Relaxed structures from a DFT study of N on O's site in amorphous In-Ga-Zn oxide (In:Ga:Zn = 3:1:2)

They can include metastable forms and reference structures, such as a clean host or a free molecule. Learned potentials proposed many of the starting structures, and made any amorphous part.

A periodic cell (Ga12In36NO95Zn24, charge +1), relaxed in r2SCAN:
168
Lattice="12.8724 0 0 0 12.8724 0 0 0 12.8724" pbc="T T T"
O 0.6 3.07 0.124
O 8.374 9.349 0.095
O 4.758 2.137 0.152
O 8.91 5.114 0.259
In 1.9 7.502 0.387
Zn 8.289 11.279 0.407
O 3.73 10.565 0.498
Zn 2.278 2.088 0.633
In 11.475 11.822 0.566
In 2.287 11.953 0.601
In 5.866 0.619 0.939
Ga 11.806 2.389 0.865
O 11.904 5.123 1.126
Ga 7.165 5.342 1.1
Zn 8.37 2.451 1.216
O 12.294 0.644 1.284
O 7.444 7.117 1.346
In 4.75 3.874 1.433
Ga 4.887 7.523 1.548
Ga 11.818 8.642 1.46
O 2.674 3.738 1.645
Ga 0.759 4.415 1.578
O 10.335 7.601 1.729
Zn 10.166 4.87 1.807
O 10.141 2.772 1.887
O 7.032 3.742 1.937
O 2.282 0.595 2.023
O 3.066 7.607 1.98
O 11.319 10.356 1.985
O 5.308 5.819 2.207
In 7.649 9.035 2.163
O 7.757 11.084 2.198
O 7.401 1.124 2.261
Zn 4.425 10.523 2.254
O 5.06 12.389 2.546
O 12.625 2.919 2.623
O 5.568 8.929 2.564
O 0.271 8.59 2.74
O 4.839 2.57 3.119
O 1.195 5.32 3.193
In 0.507 0.981 3.326
O 9.295 5.34 3.403
In 3.74 0.883 3.516
In 7.031 12.38 3.6
Ga 10.726 2.534 3.655
Zn 2.672 4.012 3.684
In 2.039 8.21 3.729
O 3.276 10.052 3.742
In 6.811 2.706 3.776
In 9.953 7.258 3.847
O 8.741 8.962 3.939
In 12.4 10.232 3.927
O 0.839 11.855 3.977
O 11.472 0.971 4.223
Zn 5.52 5.879 4.186
O 2.206 2.183 4.331
O 8.878 2.488 4.543
In 4.987 9.076 4.739
In 12.746 5.195 4.77
O 3.936 4.83 4.88
O 3.538 7.491 4.915
O 6.464 10.689 4.897
O 11.226 3.736 5.018
O 11.689 6.941 4.982
O 6.261 7.445 5.022
O 8.673 12.218 5.013
O 6.583 0.993 5.119
O 6.767 4.402 5.085
Ga 8.392 10.359 5.095
O 10.84 10.624 5.228
In 8.944 4.575 5.331
O 0.987 9.29 5.293
Zn 10.631 12.53 5.273
In 2.273 11.117 5.39
O 3.69 12.8 5.409
O 9.182 6.662 5.817
Ga 8.294 1.215 5.89
O 1.391 5.58 6.137
Ga 3.132 6.165 6.126
Zn 5.305 11.833 6.149
Zn 5.205 4.018 6.183
O 0.967 0.798 6.329
In 2.836 1.753 6.329
O 4.075 10.254 6.38
In 7.537 7.536 6.615
O 9.984 0.968 6.696
Zn 10.883 6.873 6.799
O 8.44 9.606 6.809
In 11.366 2.596 6.884
O 4.674 2.397 7.036
Zn 10.411 10.005 7.028
O 9.319 4.028 7.306
In 0.82 8.791 7.347
O 4.412 5.459 7.375
O 1.416 10.909 7.428
N 0.102 1.142 7.462
O 12.055 4.562 7.462
O 2.608 7.606 7.546
O 11.6 8.582 7.525
O 7.691 2.011 7.644
Zn 4.172 8.857 7.666
O 2.193 3.222 7.861
Zn 1.002 4.866 7.892
O 6.096 8.454 7.912
O 6.096 12.044 7.911
O 7.319 5.891 8.094
In 5.867 1.288 8.301
O 10.787 11.396 8.266
Ga 7.763 3.976 8.402
In 12.677 12.083 8.372
In 7.152 10.281 8.512
Zn 9.307 1.106 8.556
Zn 5.594 6.603 8.568
Ga 1.371 1.819 8.731
O 10.137 6.664 8.664
O 2.827 0.634 8.79
In 3.835 4.278 9.04
In 2.878 11.357 9.012
O 10.718 2.432 9.06
In 10.752 4.66 9.091
O 6.056 3.622 9.282
O 3.526 9.369 9.417
O 1.923 5.339 9.539
O 0.478 8.244 9.515
In 11.008 8.306 9.642
Zn 8.461 6.415 9.703
In 2.496 7.382 9.726
O 8.851 9.668 9.672
O 8.568 12.82 9.843
O 8.799 4.413 9.992
O 4.425 6.341 10.046
O 1.016 11.378 9.998
O 5.521 1.107 10.334
O 0.595 2.201 10.33
In 10.086 11.406 10.279
O 11.75 0.099 10.496
O 6.176 10.183 10.486
Ga 11.613 1.952 10.584
Zn 3.531 1.044 10.71
O 12.167 4.686 10.653
O 3.431 3.17 10.767
O 3.9 11.747 10.816
Zn 5.847 12.092 10.789
O 11.35 9.891 10.943
O 7.51 7.183 11.141
In 1.357 4.035 11.175
Zn 7.638 9.157 11.179
In 0.521 9.654 11.187
In 5.821 3.024 11.336
O 10.47 7.07 11.343
Zn 0.654 12.835 11.274
Zn 5.672 6.532 11.538
In 4.255 9.676 11.481
Zn 8.383 0.67 11.599
O 2.345 8.574 11.574
Zn 9.211 3.735 11.759
O 2.219 0.694 12.125
O 10.755 2.489 12.113
O 7.782 2.384 12.187
In 12.074 6.081 12.186
O 9.74 12.148 12.36
O 6.886 12.403 12.421
O 5.877 4.833 12.563
O 4.914 7.945 12.629
O 1.329 5.62 12.666
O 0.507 11.204 12.709
In 9.048 7.305 12.815
O 12.777 8.116 12.83

A periodic cell (Ga12In36NO95Zn24, charge +1), relaxed in HSE06:
168
Lattice="12.8724 0 0 0 12.8724 0 0 0 12.8724" pbc="T T T"
O 4.81 2.145 0.129
O 0.587 3.085 0.121
O 8.349 9.336 0.105
O 8.914 5.117 0.259
In 1.919 7.487 0.354
Zn 8.286 11.267 0.407
O 3.701 10.536 0.506
In 11.482 11.812 0.576
In 2.309 11.959 0.558
Zn 2.231 2.084 0.65
Ga 11.802 2.377 0.859
In 5.891 0.642 0.95
O 11.912 5.135 1.142
Ga 7.161 5.342 1.081
Zn 8.376 2.469 1.222
O 12.3 0.636 1.255
In 4.75 3.864 1.416
O 7.473 7.102 1.369
Ga 11.834 8.635 1.49
O 2.681 3.733 1.637
Ga 0.741 4.392 1.599
Ga 4.851 7.514 1.553
O 10.344 7.607 1.741
Zn 10.165 4.868 1.806
O 10.154 2.778 1.888
O 7.034 3.754 1.941
O 2.283 0.566 2.014
O 3.032 7.604 1.974
O 11.356 10.36 1.99
O 5.295 5.813 2.189
In 7.63 9.027 2.164
Zn 4.439 10.533 2.248
O 7.74 11.072 2.198
O 7.421 1.126 2.261
O 5.072 12.402 2.528
O 12.633 2.885 2.608
O 5.556 8.913 2.556
O 0.238 8.577 2.811
O 4.854 2.543 3.084
O 1.169 5.267 3.214
In 0.504 0.959 3.307
O 9.343 5.329 3.433
In 3.74 0.875 3.5
In 7.047 12.381 3.593
Ga 10.737 2.528 3.659
Zn 2.665 3.999 3.685
In 2.043 8.256 3.724
O 3.28 10.061 3.734
In 6.812 2.706 3.766
In 9.943 7.257 3.851
O 8.725 8.952 3.932
In 12.405 10.245 3.948
O 0.84 11.858 3.999
O 11.459 0.936 4.165
Zn 5.53 5.863 4.175
O 2.219 2.159 4.324
O 8.883 2.506 4.538
In 4.975 9.07 4.729
In 12.736 5.197 4.791
O 3.935 4.834 4.873
O 3.507 7.503 4.915
O 6.453 10.685 4.873
O 11.271 3.694 5.032
O 11.658 6.915 4.995
O 6.23 7.442 5.037
O 8.662 12.199 5.012
O 6.61 0.998 5.089
O 6.759 4.386 5.08
Ga 8.37 10.346 5.092
O 10.848 10.62 5.232
In 8.931 4.577 5.337
O 1.001 9.317 5.307
Zn 10.612 12.526 5.252
In 2.28 11.122 5.395
O 3.688 12.797 5.389
O 9.149 6.67 5.818
Ga 8.3 1.238 5.882
O 1.392 5.57 6.136
Ga 3.125 6.164 6.113
Zn 5.303 11.819 6.136
Zn 5.182 4.008 6.184
In 2.842 1.744 6.316
O 4.077 10.244 6.349
O 0.978 0.812 6.352
In 7.515 7.551 6.611
O 9.99 0.982 6.676
Zn 10.845 6.91 6.798
O 8.425 9.602 6.804
In 11.398 2.572 6.894
O 4.691 2.348 6.998
Zn 10.404 10.014 7.037
O 9.297 4.046 7.303
In 0.826 8.819 7.349
O 4.39 5.45 7.379
O 1.431 10.921 7.446
N 0.125 1.133 7.471
O 12.072 4.508 7.486
O 11.614 8.592 7.532
O 7.689 2.006 7.633
O 2.591 7.621 7.552
Zn 4.15 8.885 7.668
O 2.226 3.209 7.863
Zn 1.02 4.843 7.883
O 6.079 8.468 7.905
O 6.092 12.04 7.902
O 7.321 5.92 8.106
In 5.876 1.28 8.29
O 10.806 11.406 8.264
Ga 7.763 4.004 8.409
In 12.684 12.09 8.381
Zn 9.306 1.118 8.543
Zn 5.582 6.609 8.549
In 7.121 10.283 8.519
Ga 1.384 1.826 8.737
O 10.169 6.662 8.682
O 2.814 0.624 8.826
O 10.717 2.437 9.055
In 3.826 4.311 9.07
In 10.761 4.652 9.083
In 2.858 11.369 9.062
O 6.063 3.634 9.285
O 3.513 9.39 9.42
O 1.918 5.351 9.539
O 0.484 8.252 9.522
In 11.095 8.258 9.65
Zn 8.477 6.424 9.709
In 2.491 7.39 9.713
O 8.799 9.724 9.671
O 8.607 12.839 9.852
O 8.815 4.423 9.985
O 4.421 6.357 10.038
O 0.998 11.37 10.007
O 5.521 1.114 10.314
O 0.584 2.229 10.316
In 10.086 11.395 10.262
O 11.755 0.105 10.484
O 6.144 10.181 10.505
Ga 11.612 1.95 10.572
Zn 3.531 1.088 10.715
O 12.156 4.718 10.659
O 3.41 3.192 10.766
Zn 5.824 12.097 10.821
O 11.356 9.878 10.898
O 3.882 11.743 10.86
In 1.335 4.051 11.169
O 7.52 7.184 11.152
Zn 7.628 9.158 11.175
In 0.516 9.659 11.204
In 5.865 3.015 11.328
Zn 0.644 12.833 11.28
O 10.493 7.093 11.377
Zn 5.672 6.534 11.537
In 4.245 9.669 11.487
Zn 8.409 0.657 11.611
O 2.337 8.573 11.557
Zn 9.227 3.743 11.752
O 2.211 0.708 12.123
O 10.765 2.488 12.103
O 7.807 2.386 12.181
In 12.077 6.082 12.211
O 9.759 12.111 12.365
O 6.893 12.42 12.431
O 5.886 4.824 12.552
O 1.324 5.628 12.644
O 4.879 7.924 12.633
O 0.512 11.212 12.705
In 9.053 7.314 12.828
O 12.799 8.125 12.861

A periodic cell (Ga12In36NO95Zn24, net moment 1 μB), relaxed in r2SCAN:
168
Lattice="12.8724 0 0 0 12.8724 0 0 0 12.8724" pbc="T T T"
O 8.318 9.35 0.047
O 0.638 3.003 0.123
O 4.634 2.21 0.248
O 8.874 5.1 0.232
In 2.49 11.925 0.336
Zn 8.104 11.307 0.421
In 1.719 7.569 0.465
In 11.569 11.861 0.473
O 3.806 10.426 0.577
Zn 2.336 2.052 0.657
Ga 11.852 2.417 0.91
O 11.884 5.025 1.123
Ga 7.142 5.274 1.124
In 5.803 0.792 1.182
Zn 8.487 2.402 1.222
O 7.425 7.076 1.288
Ga 11.876 8.643 1.386
O 12.131 0.648 1.527
Ga 4.939 7.411 1.47
In 4.633 3.888 1.619
Ga 0.834 4.501 1.564
O 10.358 7.607 1.567
Zn 10.112 4.926 1.779
O 3.158 7.264 1.836
O 2.581 3.665 1.884
O 7.09 3.651 1.931
O 2.316 0.5 1.974
O 10.214 2.855 1.989
In 7.558 9.003 2.056
O 11.492 10.338 2.051
O 7.305 11.018 2.081
O 5.424 5.744 2.245
O 0.672 8.478 2.199
O 7.559 1.074 2.306
Zn 4.598 10.539 2.286
O 5.543 8.775 2.578
O 12.785 2.923 2.654
O 5.058 12.405 2.712
O 4.975 2.319 3.032
O 1.126 5.512 3.204
In 0.535 0.839 3.317
O 9.099 5.451 3.301
In 2.174 7.994 3.546
In 3.662 0.833 3.639
Ga 11.134 2.879 3.592
In 7.147 12.347 3.634
In 9.84 7.329 3.661
O 3.348 9.874 3.67
In 6.922 2.669 3.771
O 8.664 8.99 3.816
Zn 2.312 3.944 4.05
In 12.373 10.012 4.066
O 0.802 11.752 4.085
Zn 5.549 5.819 4.227
O 11.694 7.771 4.383
O 11.603 1.379 4.621
O 2.099 1.949 4.583
In 5.028 8.924 4.712
O 8.936 11.84 4.675
O 8.933 2.638 4.75
O 4.011 4.657 4.757
In 12.734 5.874 4.813
O 11.23 4.253 4.874
O 3.612 7.299 4.863
O 6.412 10.65 4.883
O 6.757 0.937 5.14
O 6.762 4.35 5.105
O 6.366 7.365 5.072
O 1.075 9.007 5.141
Ga 8.225 10.212 5.09
Zn 10.607 12.641 5.165
In 8.894 4.725 5.284
In 2.345 10.825 5.281
O 3.611 12.598 5.478
O 9.294 6.768 5.78
O 11.521 11.049 5.807
O 1.598 5.006 5.864
Ga 8.169 1.559 6.126
Zn 5.145 3.796 6.111
Ga 3.192 5.97 6.074
Zn 5.249 11.68 6.182
O 4.142 10.024 6.35
In 11.006 2.66 6.43
O 9.819 0.911 6.684
In 2.759 1.342 6.684
In 7.58 7.48 6.708
O 12.616 6.55 6.845
O 8.442 9.597 6.824
O 4.701 2.16 6.888
Zn 10.798 7.198 6.879
In 0.7 8.485 7.24
Zn 10.243 10.346 7.195
O 0.646 0.782 7.331
O 9.393 3.981 7.252
O 4.455 5.296 7.331
O 1.519 10.596 7.29
O 2.589 7.376 7.485
Zn 0.864 5.105 7.7
Zn 4.15 8.647 7.653
O 11.432 8.912 7.678
O 7.52 2.109 7.795
N 12.331 3.609 7.75
In 12.729 11.777 7.77
O 6.239 11.975 7.802
O 2.274 2.984 7.965
O 6.122 8.352 7.989
O 7.37 5.789 8.08
In 5.699 1.093 8.341
Ga 0.635 2.276 8.42
O 10.772 11.792 8.45
Ga 7.686 3.892 8.483
O 3.421 0.309 8.574
Zn 9.603 0.705 8.593
Zn 5.612 6.425 8.574
In 7.099 10.25 8.587
O 10.193 6.565 8.668
In 3.736 4.225 9.023
In 10.766 4.505 9.014
In 2.86 11.21 8.999
O 10.689 2.221 9.211
O 5.95 3.719 9.42
O 1.797 5.273 9.43
O 3.517 9.239 9.385
O 0.457 8.201 9.476
Zn 8.552 6.343 9.74
In 2.432 7.3 9.722
In 11.003 8.26 9.693
O 8.832 9.678 9.691
O 0.88 11.41 9.737
O 8.541 12.742 9.914
O 8.824 4.334 9.96
O 4.356 6.279 10.011
O 0.485 2.046 10.242
O 5.418 1.085 10.408
Zn 3.366 1.176 10.45
O 6.1 10.247 10.532
In 10.079 11.386 10.476
O 12.12 4.63 10.648
Ga 11.535 1.832 10.789
O 3.324 3.187 10.796
O 11.34 9.857 10.978
O 3.64 11.533 10.994
Zn 5.54 12.088 11.046
Zn 0.738 12.847 11.041
In 1.273 3.958 11.142
O 7.468 7.151 11.054
In 0.533 9.685 11.094
O 11.685 0.038 11.211
Zn 7.539 9.125 11.161
O 10.369 6.953 11.273
In 5.717 3.008 11.419
Zn 5.656 6.42 11.478
In 4.223 9.521 11.516
Zn 8.164 0.631 11.589
O 2.301 8.503 11.58
Zn 9.153 3.709 11.756
O 2.247 0.749 12.007
O 7.742 2.374 12.226
O 10.723 2.568 12.248
In 12.007 6.027 12.184
O 9.625 12.079 12.523
O 6.681 12.52 12.546
O 5.824 4.814 12.614
O 5.06 7.898 12.575
O 12.624 8.074 12.624
O 0.615 11.179 12.638
O 1.285 5.584 12.706
In 8.995 7.299 12.757

A periodic cell (Ga12In36NO95Zn24, net moment 1 μB), relaxed in HSE06:
168
Lattice="12.8724 0 0 0 12.8724 0 0 0 12.8724" pbc="T T T"
O 0.62 2.998 0.113
O 8.295 9.33 0.053
O 4.69 2.206 0.243
O 8.873 5.101 0.233
In 2.475 11.926 0.348
Zn 8.109 11.288 0.421
In 1.713 7.54 0.455
In 11.578 11.848 0.498
O 3.813 10.46 0.574
Zn 2.306 2.043 0.66
Ga 11.848 2.397 0.909
O 11.884 5.024 1.126
Ga 7.135 5.272 1.11
In 5.824 0.778 1.169
Zn 8.485 2.416 1.24
O 7.435 7.066 1.296
Ga 11.889 8.62 1.402
O 12.13 0.633 1.535
Ga 4.922 7.407 1.469
In 4.638 3.873 1.607
Ga 0.83 4.481 1.557
O 10.357 7.613 1.571
O 2.594 3.657 1.84
Zn 10.106 4.923 1.779
O 3.147 7.285 1.833
O 2.311 0.49 1.983
O 10.227 2.853 1.995
O 7.102 3.667 1.952
In 7.541 8.993 2.053
O 11.534 10.319 2.077
O 7.291 11.008 2.081
O 5.408 5.736 2.226
O 0.684 8.413 2.179
O 7.552 1.078 2.307
Zn 4.619 10.553 2.279
O 12.795 2.889 2.641
O 5.534 8.767 2.577
O 5.066 12.431 2.703
O 4.968 2.34 3.047
O 1.105 5.436 3.208
In 0.538 0.835 3.327
O 9.135 5.461 3.324
In 2.192 8.068 3.53
In 3.667 0.844 3.631
Ga 11.164 2.881 3.586
In 7.159 12.347 3.625
In 9.847 7.337 3.664
O 3.356 9.909 3.67
In 6.913 2.666 3.773
O 8.634 8.963 3.811
Zn 2.307 3.947 4.054
In 12.356 10.042 4.095
O 0.795 11.764 4.103
Zn 5.559 5.804 4.212
O 11.699 7.754 4.372
O 11.592 1.383 4.627
O 2.106 1.944 4.577
O 8.94 11.814 4.636
In 5.019 8.927 4.707
O 8.915 2.657 4.77
O 4.002 4.683 4.763
In 12.742 5.871 4.806
O 11.248 4.243 4.869
O 3.572 7.335 4.868
O 6.41 10.65 4.87
O 6.776 0.932 5.127
O 6.753 4.343 5.103
O 6.329 7.362 5.091
O 1.064 9.04 5.126
Ga 8.218 10.203 5.076
Zn 10.582 12.647 5.179
In 8.877 4.735 5.283
In 2.344 10.841 5.286
O 3.603 12.606 5.465
O 9.276 6.771 5.791
O 11.503 11.05 5.812
O 1.595 5.027 5.874
Ga 8.146 1.594 6.143
Zn 5.118 3.802 6.117
Ga 3.188 5.983 6.062
Zn 5.248 11.68 6.166
O 4.138 10.03 6.331
In 10.966 2.674 6.406
O 9.791 0.926 6.685
In 2.764 1.339 6.685
In 7.564 7.493 6.699
O 12.617 6.557 6.83
O 8.436 9.598 6.809
O 4.702 2.139 6.868
Zn 10.792 7.181 6.884
O 9.392 3.989 7.244
In 0.702 8.484 7.221
Zn 10.245 10.324 7.222
O 0.677 0.761 7.349
O 4.43 5.298 7.341
O 1.515 10.591 7.293
O 2.579 7.395 7.491
N 12.316 3.573 7.732
Zn 0.869 5.128 7.706
Zn 4.133 8.675 7.654
O 11.444 8.892 7.682
O 7.471 2.151 7.787
In 12.744 11.772 7.782
O 6.222 11.973 7.805
O 2.283 2.98 7.966
O 6.112 8.361 7.977
O 7.377 5.807 8.084
In 5.681 1.086 8.331
Ga 0.65 2.267 8.414
Ga 7.67 3.912 8.493
O 10.8 11.786 8.452
O 3.423 0.301 8.576
Zn 9.669 0.693 8.597
Zn 5.606 6.423 8.562
In 7.068 10.251 8.588
O 10.227 6.544 8.686
In 3.72 4.245 9.042
In 10.765 4.485 9.015
In 2.855 11.219 9.018
O 10.725 2.236 9.209
O 5.941 3.758 9.445
O 1.799 5.287 9.439
O 3.503 9.255 9.391
O 0.473 8.197 9.478
Zn 8.571 6.342 9.747
In 2.441 7.312 9.717
In 11.104 8.193 9.693
O 8.783 9.734 9.684
O 0.886 11.399 9.748
O 8.6 12.765 9.93
O 8.829 4.329 9.953
O 4.354 6.298 10.007
O 0.492 2.054 10.234
O 5.427 1.096 10.393
Zn 3.371 1.193 10.459
O 6.075 10.237 10.537
In 10.083 11.364 10.476
O 12.126 4.649 10.636
Ga 11.55 1.83 10.791
O 3.301 3.197 10.796
O 11.355 9.834 10.914
O 3.641 11.534 10.996
Zn 5.538 12.09 11.045
Zn 0.733 12.839 11.05
In 1.262 3.962 11.138
O 7.48 7.15 11.059
In 0.536 9.683 11.104
O 11.687 0.043 11.214
Zn 7.535 9.124 11.151
O 10.377 6.955 11.29
In 5.743 3.007 11.418
Zn 5.657 6.428 11.481
In 4.211 9.529 11.526
Zn 8.176 0.632 11.591
O 2.295 8.502 11.585
Zn 9.159 3.71 11.755
O 2.249 0.736 12.016
O 7.755 2.376 12.231
O 10.732 2.567 12.244
In 12 6.013 12.196
O 9.662 12.015 12.537
O 6.701 12.518 12.537
O 5.83 4.809 12.607
O 5.045 7.901 12.578
O 12.619 8.065 12.624
O 0.61 11.173 12.646
O 1.273 5.572 12.704
In 8.996 7.3 12.763

A periodic cell (Ga12In36NO95Zn24, charge -1), relaxed in r2SCAN:
168
Lattice="12.8724 0 0 0 12.8724 0 0 0 12.8724" pbc="T T T"
O 8.307 9.355 0.036
O 4.635 2.224 0.244
O 0.643 3.003 0.151
O 8.883 5.092 0.219
In 2.497 11.926 0.334
Zn 8.08 11.321 0.409
In 1.731 7.556 0.459
In 11.572 11.862 0.466
O 3.844 10.45 0.57
Zn 2.344 2.055 0.659
Ga 11.857 2.413 0.949
Ga 7.152 5.267 1.106
In 5.796 0.807 1.191
Zn 8.504 2.376 1.176
O 11.881 5.043 1.161
O 7.414 7.077 1.268
Ga 11.889 8.641 1.394
O 12.133 0.637 1.546
Ga 4.971 7.411 1.461
In 4.635 3.893 1.626
Ga 0.838 4.502 1.566
O 10.348 7.63 1.557
Zn 10.098 4.911 1.787
O 3.188 7.276 1.821
O 7.102 3.635 1.897
O 2.588 3.66 1.905
O 2.327 0.504 1.978
O 10.198 2.855 2.005
In 7.581 9.007 2.047
O 11.5 10.34 2.049
O 7.306 11.022 2.083
O 5.446 5.739 2.242
O 0.707 8.494 2.168
O 7.576 1.067 2.284
Zn 4.629 10.549 2.282
O 5.566 8.776 2.575
O 12.761 2.927 2.679
O 5.072 12.416 2.73
O 4.999 2.312 3.022
O 1.142 5.543 3.173
In 0.535 0.856 3.329
O 9.071 5.474 3.293
In 2.192 8.005 3.528
Ga 11.084 2.87 3.622
In 7.168 12.361 3.636
In 3.668 0.846 3.65
In 6.958 2.676 3.747
In 9.849 7.336 3.658
O 3.368 9.887 3.659
O 8.662 8.99 3.82
Zn 2.326 3.967 4.064
In 12.37 10.026 4.066
O 0.801 11.763 4.087
Zn 5.583 5.82 4.228
O 11.72 7.806 4.295
O 11.615 1.381 4.637
O 2.104 1.957 4.59
O 8.979 2.648 4.702
O 4.048 4.663 4.736
In 5.043 8.928 4.705
O 8.96 11.836 4.66
In 12.746 5.888 4.777
O 3.633 7.308 4.84
O 11.219 4.29 4.855
O 6.422 10.663 4.882
O 6.813 0.97 5.133
O 6.785 4.336 5.102
O 6.382 7.369 5.084
O 1.089 9.023 5.12
Ga 8.234 10.22 5.09
Zn 10.611 12.657 5.2
In 8.915 4.735 5.283
In 2.35 10.829 5.27
O 3.605 12.601 5.483
O 1.637 5.036 5.81
O 9.318 6.784 5.784
O 11.528 11.055 5.823
Ga 8.213 1.623 6.129
Zn 5.147 3.787 6.098
Ga 3.21 5.992 6.066
Zn 5.239 11.675 6.177
O 4.142 10.02 6.34
In 11.081 2.687 6.455
O 9.843 0.942 6.7
In 2.731 1.34 6.704
In 7.599 7.498 6.721
O 12.651 6.602 6.774
O 8.447 9.614 6.825
O 4.691 2.144 6.854
Zn 10.816 7.143 6.917
O 9.339 3.944 7.229
In 0.713 8.496 7.221
Zn 10.254 10.331 7.208
O 4.46 5.292 7.322
O 1.513 10.607 7.283
O 0.626 0.797 7.352
O 2.616 7.398 7.467
Zn 0.811 5.053 7.625
Zn 4.18 8.655 7.66
O 11.431 8.893 7.679
O 7.51 2.095 7.803
N 12.323 3.654 7.774
In 12.721 11.791 7.779
O 6.22 11.973 7.794
O 2.279 2.934 8.027
O 6.14 8.369 8
O 7.385 5.805 8.076
In 5.685 1.093 8.321
Ga 0.573 2.321 8.436
Ga 7.7 3.894 8.474
O 10.761 11.783 8.466
O 3.425 0.295 8.572
Zn 9.532 0.675 8.606
Zn 5.624 6.414 8.567
In 7.124 10.29 8.608
O 10.25 6.504 8.689
In 3.707 4.238 9.017
In 10.793 4.387 9.048
In 2.854 11.202 8.993
O 10.462 2.154 9.409
O 5.943 3.731 9.406
O 1.781 5.274 9.406
O 3.516 9.238 9.382
O 0.47 8.215 9.465
Zn 8.594 6.34 9.738
In 2.426 7.29 9.698
In 11.038 8.226 9.691
O 8.834 9.633 9.691
O 0.878 11.413 9.738
O 8.444 12.605 9.879
O 8.814 4.352 9.963
O 4.358 6.285 9.998
O 0.427 2.012 10.264
O 5.411 1.091 10.395
Zn 3.352 1.202 10.426
O 6.094 10.251 10.537
In 10.06 11.348 10.483
O 12.112 4.615 10.718
Ga 11.478 1.765 10.843
O 3.311 3.199 10.804
O 7.475 7.138 11.042
O 11.348 9.837 10.969
O 3.621 11.522 10.992
Zn 5.509 12.091 11.045
Zn 0.751 12.868 11.024
In 1.246 3.95 11.138
In 0.54 9.688 11.099
Zn 7.522 9.105 11.153
O 10.371 6.957 11.28
O 11.699 12.851 11.262
In 5.71 3.017 11.405
Zn 8.098 0.611 11.507
Zn 5.662 6.418 11.462
In 4.221 9.515 11.511
O 2.306 8.493 11.573
Zn 9.172 3.685 11.735
O 2.261 0.754 12.004
O 7.742 2.352 12.185
In 11.997 6.027 12.215
O 10.716 2.541 12.315
O 9.611 12.068 12.512
O 6.648 12.525 12.546
O 5.826 4.818 12.603
O 5.076 7.9 12.563
O 12.627 8.068 12.626
O 1.29 5.574 12.723
In 8.993 7.301 12.749
O 0.633 11.158 12.656
